Relaxed point defects in LiAgAlBS4 (I-4)

Each is one defect in a periodic cell, named by the atoms that it adds and removes. Nearby atoms may have rearranged, and its site needn't be the most stable one. Unless it was free, the lattice is the bulk crystal's, which may come from another functional.

P in place of one S atom (Ag6Al6B6Li6PS23, charge +1), loosely relaxed in r2SCAN:
48
Lattice="-8.2765 2.7588 -4.6906 -2.7588 8.2765 4.6906 2.7588 8.2765 -4.6906" pbc="T T T"
B -2.784 11.015 -7.021
Ag -5.72 8.456 -6.738
S -7.159 12.13 -5.979
S -7.043 6.54 -5.921
S -3.968 10.003 -5.861
Al -5.615 11.09 -4.711
Al -5.523 5.501 -4.613
Li -2.818 8.331 -4.646
S -6.231 14.545 -3.662
S -1.061 9.449 -3.552
P -4.652 12.992 -3.632
S -6.597 3.89 -3.463
S -4.456 7.125 -3.473
S 1.073 7.135 -3.502
S -6.625 9.467 -3.505
Ag -8.266 5.522 -2.382
B -5.519 8.322 -2.406
B -0.022 8.295 -2.412
Ag -2.761 5.511 -2.347
Ag -8.303 11.002 -2.299
Ag -2.753 16.496 -2.294
Ag -2.652 10.97 -2.248
B -5.463 13.703 -2.025
S -6.644 7.239 -1.283
S -1.199 7.248 -1.282
S -4.342 9.408 -1.27
S -1.233 12.76 -1.28
S -1.156 1.711 -1.232
S -4.345 3.81 -1.237
S -9.868 9.261 -1.152
S -6.706 12.664 -1.077
S -4.383 14.892 -1.044
Li -0.03 5.516 -0.068
Li -5.395 5.602 -0.077
Al -2.742 2.773 -0.033
Al -8.202 8.247 -0.038
Al -2.753 8.308 -0.032
Li -0.063 11.026 -0.042
Al -2.751 13.796 0.047
Li -5.527 10.965 0.132
S -1.695 4.352 1.202
S -3.793 6.737 1.226
S -1.662 9.837 1.23
S -3.789 12.191 1.234
S -7.249 9.772 1.299
B -2.749 5.517 2.318
B -2.731 11.016 2.331
Li -2.751 8.28 4.65

P in place of one S atom (Ag16Al16B16Li16PS63, charge -1), relaxed in r2SCAN:
128
Lattice="0 -11.0354 -9.3811 -11.0354 0 -9.3811 11.0354 0 -9.3811" pbc="T T T"
Ag 0.031 -8.332 -25.704
S -1.596 -10.025 -24.672
Al 0.064 -10.999 -23.41
Li -2.714 -8.287 -23.449
Al 0.007 -5.519 -23.446
P 1.121 -9.354 -22.283
S -4.449 -9.459 -22.227
S -1.069 -7.06 -22.206
Ag 2.663 -10.919 -21.251
B -5.508 -8.278 -21.107
B 0.036 -8.269 -21.109
Ag 2.73 -5.557 -21.089
S -6.698 -9.332 -19.993
S -1.182 -9.313 -19.976
S 4.38 -9.316 -19.957
S -4.347 -7.211 -19.982
S -1.175 -3.816 -19.988
S 1.154 -7.185 -19.913
Li -5.504 -11.031 -18.778
Li 0.015 -11.02 -18.816
Al -2.766 -8.28 -18.765
Al 2.766 -8.265 -18.78
Li -0.015 -5.499 -18.728
Li 0 -0.002 -18.745
S 1.712 -9.856 -17.552
S 7.217 -9.863 -17.553
S -1.715 -1.184 -17.551
S -9.324 -9.863 -17.545
S -3.818 -9.862 -17.535
S -7.213 -6.686 -17.547
S -1.714 -6.699 -17.533
S 3.831 -6.696 -17.531
S -3.816 -4.343 -17.544
S 1.717 -4.342 -17.544
B 2.76 -11.031 -16.424
Ag -5.514 -8.264 -16.436
Ag 0.007 -8.28 -16.449
Ag 5.532 -8.282 -16.433
B -2.76 -5.519 -16.413
B 2.772 -5.516 -16.418
Ag -0.007 -2.762 -16.445
S -7.072 -9.995 -15.335
S -1.578 -9.975 -15.296
S 3.94 -9.976 -15.297
S -9.436 -6.553 -15.299
S -3.94 -6.572 -15.29
S 1.585 -6.575 -15.304
S 7.108 -6.577 -15.289
S -7.091 -4.453 -15.295
S -1.579 -4.461 -15.297
S 3.941 -4.452 -15.288
S -3.954 -1.071 -15.309
S 1.581 -1.083 -15.34
Al 5.524 -11.031 -14.075
Li -8.213 -8.258 -14.134
Li -2.762 -8.279 -14.074
Li 2.762 -8.274 -14.081
Al -5.516 -5.511 -14.063
Al 0.006 -5.52 -14.079
Al 5.526 -5.514 -14.075
Li -8.271 -2.757 -14.069
Li -2.752 -2.751 -14.079
Li 2.755 -2.73 -14.07
Al 5.512 -0.005 -14.071
S -4.46 -9.452 -12.854
S 1.063 -9.454 -12.853
S -1.051 -7.107 -12.862
S 4.47 -7.104 -12.859
S -4.45 -3.928 -12.855
S 1.065 -3.948 -12.85
S 6.569 -3.917 -12.859
S -1.045 -1.615 -12.877
S -6.561 -7.089 -12.833
S -9.968 -3.929 -12.846
S -6.569 -1.576 -12.848
S 4.442 -1.555 -12.817
Ag 2.768 -5.521 -11.753
Ag 8.26 -5.505 -11.766
Ag -2.76 -11.027 -11.747
B -5.501 -8.269 -11.709
B 0.004 -8.277 -11.726
Ag -2.749 -5.514 -11.741
B -11.029 -2.757 -11.723
B -5.51 -2.759 -11.727
B -0.001 -2.765 -11.729
B 5.508 -2.748 -11.725
Ag -2.693 -0.001 -11.747
S -1.171 -9.336 -10.603
S -4.31 -7.204 -10.601
S 1.182 -7.216 -10.608
S -6.688 -3.827 -10.616
S -1.176 -3.834 -10.604
S 4.34 -3.817 -10.604
S -9.854 -1.699 -10.599
S -4.327 -1.698 -10.615
S 1.183 -1.713 -10.619
S 6.7 -1.698 -10.611
Al -2.745 -8.274 -9.371
Al 2.762 -8.274 -9.38
Li -5.51 -5.521 -9.378
Li 0.001 -5.526 -9.364
Li 5.519 -5.513 -9.386
Al -8.264 -2.768 -9.395
Al -2.753 -2.762 -9.387
Al 2.756 -2.752 -9.393
Al 8.275 -2.765 -9.392
Li 5.519 0 -9.389
S -3.806 -4.346 -8.159
S 1.707 -4.333 -8.164
S -7.2 -1.184 -8.19
S -1.7 -1.169 -8.17
S 3.818 -1.171 -8.169
S -1.679 -6.717 -8.125
Ag -5.512 -2.756 -7.055
Ag 0.001 -2.753 -7.063
Ag 5.511 -2.761 -7.055
B -2.745 -5.521 -7.03
B 2.76 -5.504 -7.039
B -8.269 -0.024 -7.05
B -2.759 -0.003 -7.033
B 8.269 -0.003 -7.037
S -1.567 -4.455 -5.92
S -3.93 -1.066 -5.906
S 1.584 -1.058 -5.918
Li -2.746 -2.764 -4.694
Al 0.004 0.001 -4.696
S -1.052 -1.577 -3.468
Ag 2.758 -0.003 -2.356

P in place of one S atom (Ag16Al16B16Li16PS63, atomic moments summing to 0.6 μB), relaxed in r2SCAN:
128
Lattice="0 -11.0354 -9.3811 -11.0354 0 -9.3811 11.0354 0 -9.3811" pbc="T T T"
Li -0.002 -11.031 -28.13
Ag 0.011 -8.304 -25.735
S -1.611 -9.995 -24.678
Li -2.75 -8.285 -23.435
Al 0.006 -5.517 -23.438
S -4.464 -9.455 -22.222
P 1.074 -9.396 -22.218
S -1.038 -7.106 -22.217
Ag 2.719 -10.954 -21.21
Ag -2.737 -11.029 -21.109
B -5.522 -8.276 -21.101
Ag 2.733 -5.544 -21.083
B -0.002 -2.758 -21.1
B 0.007 -8.27 -21.039
S -6.698 -9.333 -19.978
S 4.316 -9.318 -19.999
S -4.342 -7.214 -19.986
S -1.188 -3.819 -19.989
S -1.196 -9.325 -19.944
S 1.141 -7.174 -19.898
Li -0.009 -11.025 -18.758
Li 5.504 -11.024 -18.777
Al 8.276 -8.276 -18.759
Al 2.76 -2.761 -18.76
Al -2.777 -8.276 -18.737
Al 2.749 -8.248 -18.746
Li -0.03 -5.481 -18.709
S 7.198 -9.855 -17.553
S -9.335 -9.854 -17.531
S -3.833 -9.864 -17.523
S 1.7 -9.849 -17.537
S -7.224 -6.68 -17.545
S -1.72 -6.689 -17.523
S 3.829 -6.688 -17.52
S -3.827 -4.337 -17.538
S 1.707 -4.336 -17.53
S -1.714 -1.172 -17.544
B 2.755 -11.028 -16.416
B 8.252 -11.033 -16.428
Ag -5.522 -8.265 -16.425
Ag -0.003 -8.271 -16.425
Ag 5.525 -8.275 -16.409
B -2.773 -5.513 -16.407
B 2.763 -5.511 -16.405
B 8.285 -5.523 -16.406
Ag -0.012 -2.759 -16.428
B 2.755 -0.01 -16.415
S -7.078 -9.996 -15.308
S -1.584 -9.973 -15.292
S 3.933 -9.973 -15.291
S -9.445 -6.563 -15.293
S -3.948 -6.57 -15.286
S 1.58 -6.574 -15.293
S 7.107 -6.575 -15.277
S -1.589 -4.456 -15.292
S 3.941 -4.451 -15.285
S -7.101 -4.438 -15.301
S -3.958 -1.059 -15.306
S 1.573 -1.068 -15.304
Al -0.003 -11.032 -14.068
Al 5.512 -11.032 -14.066
Li -8.193 -8.257 -14.11
Li -2.761 -8.27 -14.069
Li 2.755 -8.273 -14.068
Al -5.521 -5.498 -14.07
Al -0.006 -5.518 -14.073
Al 5.517 -5.516 -14.062
Li -2.782 -2.76 -14.09
Li 8.282 -2.763 -14.059
Li 2.756 -2.749 -14.073
Al -0.019 -0.005 -14.062
S 1.053 -3.935 -12.856
S -1.091 -1.61 -12.865
S -4.464 -9.445 -12.847
S 1.055 -9.45 -12.846
S -6.574 -7.071 -12.838
S -1.065 -7.092 -12.837
S 4.455 -7.098 -12.843
S -9.972 -3.931 -12.84
S -4.457 -3.928 -12.839
S 6.571 -3.93 -12.841
S -6.576 -1.578 -12.837
S 4.452 -1.568 -12.825
Ag -2.759 -11.033 -11.733
B -5.524 -8.263 -11.729
B -0.003 -8.275 -11.72
Ag -2.752 -5.504 -11.717
Ag 2.752 -5.519 -11.737
Ag 8.285 -5.531 -11.749
B -5.516 -2.754 -11.713
B -0.009 -2.75 -11.749
B 5.515 -2.754 -11.717
S 1.186 -1.655 -10.662
S -1.179 -9.336 -10.601
S -4.344 -7.215 -10.599
S 1.175 -7.215 -10.601
S -6.697 -3.821 -10.604
S -1.152 -3.804 -10.587
S 4.332 -3.813 -10.605
S -9.865 -1.701 -10.592
S -4.335 -1.696 -10.595
S 6.693 -1.696 -10.599
Al 2.755 -8.274 -9.376
Li -5.517 -5.511 -9.374
Li 0 -5.523 -9.369
Li 5.514 -5.513 -9.386
Al -2.755 -2.757 -9.376
Al 8.27 -2.758 -9.378
Al 2.752 -2.739 -9.398
Li -5.522 0 -9.379
S -3.806 -4.347 -8.154
S 1.698 -4.32 -8.168
S -7.218 -1.177 -8.164
S -1.702 -1.174 -8.152
S 3.807 -1.163 -8.172
S -1.693 -6.706 -8.142
Ag 5.507 -2.749 -7.059
B 2.758 -5.501 -7.04
Ag -5.514 -2.761 -7.05
Ag -0.004 -2.758 -7.035
B -2.763 -0.001 -7.026
S -1.577 -4.459 -5.904
S -3.931 -1.068 -5.902
S 1.579 -1.052 -5.914
Li 2.756 -2.748 -4.683
Al -5.509 -0.003 -4.686
S -1.057 -1.579 -3.461
Ag 2.755 -0.001 -2.342
